Relaxed structures: In0.5625Ga0.4375As0.625P0.375/Al0.1875Ga0.8125As on GaAs(001)

Each layer is strained to the substrate's lattice, and an alloy is one quasirandom cell.

Bulk In0.5625Ga0.4375As0.625P0.375, strained in its (001) plane (10 As, 7 Ga, 9 In and 6 P atoms), relaxed in r2SCAN+rVV10:
32
Lattice="7.9917 0 0 0 7.9917 0 0 0 11.9571" pbc="T T T"
Ga 7.99 3.954 0.645
In 0.003 0.03 0.655
In 3.993 0.095 0.705
In 4.006 3.926 0.714
P 6.117 3.976 2.071
P 6.009 0.013 2.208
As 1.887 3.88 2.193
As 1.979 0.124 2.342
In 6.059 2.046 3.703
In 1.985 5.945 3.75
In 6.018 5.941 3.654
Ga 1.931 2.061 3.794
P 0.085 2.1 5.235
As 3.912 2.098 5.206
As 4.027 5.893 5.327
As 7.968 5.902 5.356
In 0.031 0.087 6.742
Ga 0.025 3.913 6.74
In 3.958 0.035 6.798
Ga 3.968 3.955 6.779
As 6.006 3.869 8.134
As 1.981 3.974 8.24
As 6.019 0.117 8.341
As 1.96 0.004 8.452
Ga 1.928 5.93 9.745
In 6.059 5.93 9.714
Ga 1.981 2.048 9.777
Ga 6.009 2.055 9.761
P 4.004 2.027 11.033
P 7.983 2.103 11.12
As 3.9 5.99 11.146
P 0.095 5.879 11.232

A superlattice of the two layers (4 Al, 39 As, 29 Ga, 15 In and 9 P atoms), relaxed in r2SCAN:
96
Lattice="7.9917 0 0 0 7.9917 0 0 0 34.904" pbc="T T T"
In 4.016 3.974 0.713
Ga 7.963 3.977 0.69
In 4.004 0.033 0.767
In 7.972 0.012 0.754
P 6.098 3.983 2.116
As 1.893 3.909 2.197
P 5.993 0.005 2.294
As 1.986 0.103 2.387
In 6.043 2.055 3.748
In 6.017 5.931 3.715
Ga 1.938 2.073 3.797
In 1.984 5.937 3.802
P 0.093 2.106 5.246
As 3.899 2.102 5.238
As 4.024 5.888 5.371
As 7.97 5.899 5.401
In 3.956 0.037 6.825
In 0.035 0.096 6.763
Ga 0.031 3.905 6.765
Ga 3.966 3.951 6.81
As 6.009 3.865 8.147
As 1.982 3.972 8.257
As 6.022 0.119 8.359
As 1.96 0.003 8.475
In 6.06 5.925 9.724
Ga 1.986 2.052 9.786
Ga 6.011 2.06 9.773
Ga 1.929 5.923 9.758
P 4.007 2.041 11.037
P 7.988 2.112 11.119
P 0.098 5.866 11.237
As 3.9 5.973 11.155
In 0.01 0.03 12.579
In 3.992 0.096 12.635
Ga 0.004 3.947 12.617
In 4.004 3.919 12.7
P 6.125 3.97 14.045
P 6.015 0.016 14.108
As 1.883 3.863 14.185
As 1.979 0.135 14.257
In 6.072 2.01 15.637
In 6.027 5.972 15.573
In 1.979 5.975 15.67
Ga 1.924 2.02 15.771
P 0.065 2 17.218
As 3.939 2.016 17.15
As 4.029 5.976 17.227
As 7.967 5.996 17.281
Ga 3.996 0.018 18.575
Al 0.01 0.058 18.581
Ga 0.006 3.94 18.588
Ga 3.996 3.976 18.604
As 2.002 0.01 19.993
As 5.998 0.032 19.982
As 1.998 3.989 20.006
As 5.999 3.97 19.998
Ga 2.005 1.997 21.414
Ga 5.99 1.997 21.424
Ga 1.997 5.998 21.397
Ga 5.998 6 21.371
As 0.003 1.998 22.822
As 3.995 1.999 22.826
As 4.003 5.995 22.795
As 7.986 5.997 22.804
Ga 3.998 4.003 24.218
Al 7.991 4.002 24.214
Al -0.001 7.99 24.214
Ga 3.997 7.987 24.219
As 5.995 0 25.623
As 2 4.001 25.621
As 5.992 3.999 25.624
As 1.997 7.99 25.62
Ga 2.004 1.999 27.028
Ga 5.987 1.999 27.032
Ga 2.004 5.996 27.03
Ga 5.987 5.996 27.033
As 0 1.998 28.431
As 3.995 1.991 28.45
As 0.001 5.996 28.426
As 3.994 6.003 28.447
Ga -0.001 4.001 29.83
Ga 3.994 3.999 29.84
Al 0 7.988 29.831
Ga 3.993 7.99 29.877
As 1.993 4 31.241
As 5.996 4.007 31.238
As 1.971 7.989 31.265
As 6.017 7.982 31.259
Ga 6.01 2.008 32.636
Ga 1.974 2.01 32.656
Ga 1.982 5.983 32.671
Ga 6.005 5.985 32.679
As 4.001 1.988 33.987
As 3.987 6.012 34.042
As 7.977 2.07 34.08
As 0.004 5.917 34.113
